Relaxed surfaces of Ta3Al2C (P4132)

Miller indices refer to the conventional cell with roughly a = 7.1 Å. A slab's termination, or an adsorbate's site, needn't be the most stable one. Unless it was free, the lattice is the bulk crystal's, which may come from another functional.

A (110) slab with H added as an adsorbate (Al16C8HTa24), relaxed in RPBE with the first 24 atoms held:
49
Lattice="7.1244 0 0 0 10.0754 0 0 0 24.1668" pbc="T T F"
Al 4 2.437 6.339
Al 4.906 5.12 6.339
Ta 5.547 7.88 6.412
Ta 3.358 9.752 6.412
Al 5.965 0.613 6.857
Al 2.94 6.944 6.857
C 0.891 3.778 7.332
Ta 1.486 1.678 7.574
Ta 0.295 5.879 7.574
Ta 0.891 8.816 7.853
Ta 6.152 3.285 8.206
Ta 2.753 4.272 8.206
C 6.213 7.587 8.362
C 2.692 10.045 8.362
Ta 4.453 8.816 8.863
Ta 3.844 1.69 9.196
Ta 5.061 5.866 9.196
Al 6.592 0.711 9.512
Al 2.313 6.845 9.512
C 4.453 3.778 9.557
Al 1.276 2.512 10.273
Al 0.505 5.044 10.273
Ta 6.815 7.948 10.448
Ta 2.091 9.684 10.448
Ta 5.651 2.909 11.225
Ta 3.254 4.647 11.225
Al 4.842 0.005 11.39
Al 4.063 7.551 11.39
Al 3.038 1.808 12.141
Al 5.867 5.749 12.141
C 0.89 8.816 12.104
Ta 0.291 0.845 12.483
Ta 1.49 6.711 12.484
Ta 0.891 3.778 12.814
C 6.246 2.552 13.315
C 2.66 5.004 13.315
Ta 6.322 8.33 13.455
Ta 2.584 9.302 13.455
Ta 4.453 3.778 13.834
Ta 5.046 0.844 14.085
Ta 3.86 6.713 14.085
C 4.453 8.816 14.321
Al 2.403 1.881 14.762
Al 6.503 5.675 14.76
Al 0.426 0.082 15.332
Ta 6.94 2.852 15.285
Ta 1.966 4.704 15.285
Al 1.355 7.475 15.332
H 0.892 3.774 16.636

A (110) slab with H added as an adsorbate (Al16C8HTa24), relaxed in RPBE with the first 24 atoms held:
49
Lattice="7.1244 0 0 0 10.0754 0 0 0 24.1668" pbc="T T F"
Al 4 2.437 6.339
Al 4.906 5.12 6.339
Ta 5.547 7.88 6.412
Ta 3.358 9.752 6.412
Al 5.965 0.613 6.857
Al 2.94 6.944 6.857
C 0.891 3.778 7.332
Ta 1.486 1.678 7.574
Ta 0.295 5.879 7.574
Ta 0.891 8.816 7.853
Ta 6.152 3.285 8.206
Ta 2.753 4.272 8.206
C 6.213 7.587 8.362
C 2.692 10.045 8.362
Ta 4.453 8.816 8.863
Ta 3.844 1.69 9.196
Ta 5.061 5.866 9.196
Al 6.592 0.711 9.512
Al 2.313 6.845 9.512
C 4.453 3.778 9.557
Al 1.276 2.512 10.273
Al 0.505 5.044 10.273
Ta 6.815 7.948 10.448
Ta 2.091 9.684 10.448
Ta 5.658 2.92 11.213
Ta 3.253 4.644 11.216
Al 4.841 0.008 11.399
Al 4.066 7.55 11.395
C 0.892 8.811 12.11
Al 3.031 1.809 12.151
Al 5.877 5.748 12.159
Ta 0.283 0.827 12.472
Ta 1.501 6.724 12.479
Ta 0.903 3.78 12.799
C 6.256 2.559 13.28
C 2.678 5.002 13.305
Ta 6.313 8.331 13.464
Ta 2.595 9.316 13.454
Ta 4.461 3.773 13.858
Ta 5.03 0.858 14.119
Ta 3.86 6.722 14.099
C 4.453 8.828 14.348
Al 2.337 1.901 14.766
Al 6.52 5.649 14.811
Ta 6.922 2.83 15.23
Al 0.442 0.069 15.324
Ta 1.999 4.74 15.254
Al 1.343 7.485 15.332
H 4.956 2.444 15.448

A (110) slab with H added as an adsorbate (Al16C8HTa24), relaxed in RPBE with the first 24 atoms held:
49
Lattice="7.1244 0 0 0 10.0754 0 0 0 24.1668" pbc="T T F"
Al 4 2.437 6.339
Al 4.906 5.12 6.339
Ta 5.547 7.88 6.412
Ta 3.358 9.752 6.412
Al 5.965 0.613 6.857
Al 2.94 6.944 6.857
C 0.891 3.778 7.332
Ta 1.486 1.678 7.574
Ta 0.295 5.879 7.574
Ta 0.891 8.816 7.853
Ta 6.152 3.285 8.206
Ta 2.753 4.272 8.206
C 6.213 7.587 8.362
C 2.692 10.045 8.362
Ta 4.453 8.816 8.863
Ta 3.844 1.69 9.196
Ta 5.061 5.866 9.196
Al 6.592 0.711 9.512
Al 2.313 6.845 9.512
C 4.453 3.778 9.557
Al 1.276 2.512 10.273
Al 0.505 5.044 10.273
Ta 6.815 7.948 10.448
Ta 2.091 9.684 10.448
Ta 5.655 2.909 11.217
Ta 3.251 4.648 11.218
Al 4.061 7.56 11.423
Al 4.844 10.072 11.423
Al 3.042 1.808 12.149
Al 5.864 5.748 12.149
C 0.891 8.816 12.128
Ta 0.305 0.833 12.465
Ta 1.476 6.724 12.464
Ta 0.891 3.778 12.803
C 6.253 2.542 13.297
C 2.652 5.015 13.297
Ta 6.231 8.36 13.401
Ta 2.674 9.272 13.401
Ta 4.453 3.778 13.824
Ta 5.069 0.844 14.136
Ta 3.837 6.713 14.136
C 4.453 8.816 14.724
Al 2.386 1.896 14.774
Al 6.518 5.66 14.775
Ta 6.916 2.828 15.247
Ta 1.988 4.728 15.246
Al 0.457 0.05 15.289
Al 1.324 7.505 15.288
H 4.452 8.81 15.834

A (110) slab with OH added as an adsorbate (Al16C8HOTa24), relaxed in RPBE with the first 24 atoms held:
50
Lattice="7.1244 0 0 0 10.0754 0 0 0 24.1668" pbc="T T F"
Al 4 2.437 6.339
Al 4.906 5.12 6.339
Ta 5.547 7.88 6.412
Ta 3.358 9.752 6.412
Al 5.965 0.613 6.857
Al 2.94 6.944 6.857
C 0.891 3.778 7.332
Ta 1.486 1.678 7.574
Ta 0.295 5.879 7.574
Ta 0.891 8.816 7.853
Ta 6.152 3.285 8.206
Ta 2.753 4.272 8.206
C 6.213 7.587 8.362
C 2.692 10.045 8.362
Ta 4.453 8.816 8.863
Ta 3.844 1.69 9.196
Ta 5.061 5.866 9.196
Al 6.592 0.711 9.512
Al 2.313 6.845 9.512
C 4.453 3.778 9.557
Al 1.276 2.512 10.273
Al 0.505 5.044 10.273
Ta 6.815 7.948 10.448
Ta 2.091 9.684 10.448
Ta 5.648 2.908 11.23
Ta 3.257 4.645 11.231
Al 4.843 0.007 11.391
Al 4.058 7.554 11.392
Al 3.041 1.812 12.129
Al 5.86 5.747 12.118
C 0.891 8.815 12.103
Ta 0.287 0.84 12.476
Ta 1.491 6.715 12.481
Ta 0.885 3.779 12.835
C 6.252 2.549 13.328
C 2.659 4.999 13.326
Ta 6.312 8.339 13.444
Ta 2.589 9.299 13.448
Ta 4.463 3.782 13.856
Ta 5.044 0.849 14.09
Ta 3.858 6.708 14.09
C 4.452 8.818 14.329
Al 2.387 1.856 14.7
Al 6.524 5.715 14.671
Al 0.431 0.079 15.324
Ta 6.945 2.851 15.32
Ta 1.972 4.717 15.311
Al 1.349 7.483 15.334
O 0.853 3.813 16.97
H 0.402 4.443 17.556

A (110) slab with OH added as an adsorbate (Al16C8HOTa24), relaxed in RPBE with the first 24 atoms held:
50
Lattice="7.1244 0 0 0 10.0754 0 0 0 24.1668" pbc="T T F"
Al 4 2.437 6.339
Al 4.906 5.12 6.339
Ta 5.547 7.88 6.412
Ta 3.358 9.752 6.412
Al 5.965 0.613 6.857
Al 2.94 6.944 6.857
C 0.891 3.778 7.332
Ta 1.486 1.678 7.574
Ta 0.295 5.879 7.574
Ta 0.891 8.816 7.853
Ta 6.152 3.285 8.206
Ta 2.753 4.272 8.206
C 6.213 7.587 8.362
C 2.692 10.045 8.362
Ta 4.453 8.816 8.863
Ta 3.844 1.69 9.196
Ta 5.061 5.866 9.196
Al 6.592 0.711 9.512
Al 2.313 6.845 9.512
C 4.453 3.778 9.557
Al 1.276 2.512 10.273
Al 0.505 5.044 10.273
Ta 6.815 7.948 10.448
Ta 2.091 9.684 10.448
Ta 5.659 2.918 11.223
Ta 3.264 4.644 11.221
Al 4.841 -0.001 11.392
Al 4.067 7.542 11.396
Al 3.036 1.813 12.128
Al 5.875 5.746 12.149
C 0.893 8.814 12.101
Ta 0.286 0.837 12.482
Ta 1.497 6.709 12.475
Ta 0.905 3.786 12.826
C 6.24 2.549 13.294
C 2.638 5.014 13.351
Ta 6.322 8.32 13.448
Ta 2.59 9.294 13.448
Ta 4.443 3.776 13.819
Ta 5.042 0.837 14.092
Ta 3.845 6.707 14.1
C 4.458 8.816 14.315
Al 2.37 1.868 14.713
Al 6.527 5.645 14.76
Ta 6.912 2.83 15.245
Al 0.425 0.069 15.332
Al 1.322 7.49 15.29
Ta 2.034 4.688 15.456
O 2.455 4.285 17.294
H 2.824 3.573 17.83

A (110) slab with CO added as an adsorbate (Al16C9OTa24), relaxed in RPBE with the first 24 atoms held:
50
Lattice="7.1244 0 0 0 10.0754 0 0 0 24.1668" pbc="T T F"
Al 4 2.437 6.339
Al 4.906 5.12 6.339
Ta 5.547 7.88 6.412
Ta 3.358 9.752 6.412
Al 5.965 0.613 6.857
Al 2.94 6.944 6.857
C 0.891 3.778 7.332
Ta 1.486 1.678 7.574
Ta 0.295 5.879 7.574
Ta 0.891 8.816 7.853
Ta 6.152 3.285 8.206
Ta 2.753 4.272 8.206
C 6.213 7.587 8.362
C 2.692 10.045 8.362
Ta 4.453 8.816 8.863
Ta 3.844 1.69 9.196
Ta 5.061 5.866 9.196
Al 6.592 0.711 9.512
Al 2.313 6.845 9.512
C 4.453 3.778 9.557
Al 1.276 2.512 10.273
Al 0.505 5.044 10.273
Ta 6.815 7.948 10.448
Ta 2.091 9.684 10.448
Ta 5.65 2.917 11.217
Ta 3.253 4.634 11.207
Al 4.837 0.006 11.385
Al 4.063 7.552 11.388
Al 3.026 1.813 12.141
Al 5.87 5.744 12.128
C 0.893 8.809 12.096
Ta 0.279 0.845 12.481
Ta 1.487 6.694 12.505
Ta 0.891 3.777 12.873
C 6.233 2.526 13.32
C 2.695 5.032 13.307
Ta 6.329 8.331 13.449
Ta 2.575 9.303 13.454
Ta 4.454 3.779 13.799
Ta 5.033 0.831 14.079
Ta 3.876 6.723 14.082
C 4.451 8.817 14.293
Al 6.504 5.679 14.73
Al 2.401 1.892 14.759
Al 0.427 0.064 15.294
Al 1.362 7.49 15.31
Ta 6.891 2.834 15.373
Ta 1.946 4.716 15.353
C 0.825 4.01 16.934
O 7.067 3.339 17.514

A (110) slab with CO added as an adsorbate (Al16C9OTa24), relaxed in RPBE with the first 24 atoms held:
50
Lattice="7.1244 0 0 0 10.0754 0 0 0 24.1668" pbc="T T F"
Al 4 2.437 6.339
Al 4.906 5.12 6.339
Ta 5.547 7.88 6.412
Ta 3.358 9.752 6.412
Al 5.965 0.613 6.857
Al 2.94 6.944 6.857
C 0.891 3.778 7.332
Ta 1.486 1.678 7.574
Ta 0.295 5.879 7.574
Ta 0.891 8.816 7.853
Ta 6.152 3.285 8.206
Ta 2.753 4.272 8.206
C 6.213 7.587 8.362
C 2.692 10.045 8.362
Ta 4.453 8.816 8.863
Ta 3.844 1.69 9.196
Ta 5.061 5.866 9.196
Al 6.592 0.711 9.512
Al 2.313 6.845 9.512
C 4.453 3.778 9.557
Al 1.276 2.512 10.273
Al 0.505 5.044 10.273
Ta 6.815 7.948 10.448
Ta 2.091 9.684 10.448
Ta 5.665 2.912 11.212
Ta 3.24 4.645 11.212
Al 4.841 0.007 11.391
Al 4.065 7.549 11.391
Al 3.033 1.814 12.141
Al 5.872 5.743 12.141
C 0.891 8.816 12.104
Ta 0.286 0.846 12.497
Ta 1.495 6.711 12.497
Ta 0.891 3.778 12.807
C 6.233 2.573 13.323
C 2.673 4.984 13.323
Ta 6.326 8.327 13.457
Ta 2.58 9.305 13.457
Ta 4.453 3.778 13.899
Ta 5.03 0.824 14.078
Ta 3.875 6.732 14.078
C 4.453 8.816 14.311
Al 2.312 1.857 14.75
Al 6.593 5.7 14.75
Ta 6.879 2.855 15.286
Ta 2.026 4.702 15.286
Al 0.391 0.077 15.353
Al 1.39 7.479 15.353
C 4.453 3.778 15.993
O 4.453 3.778 17.197
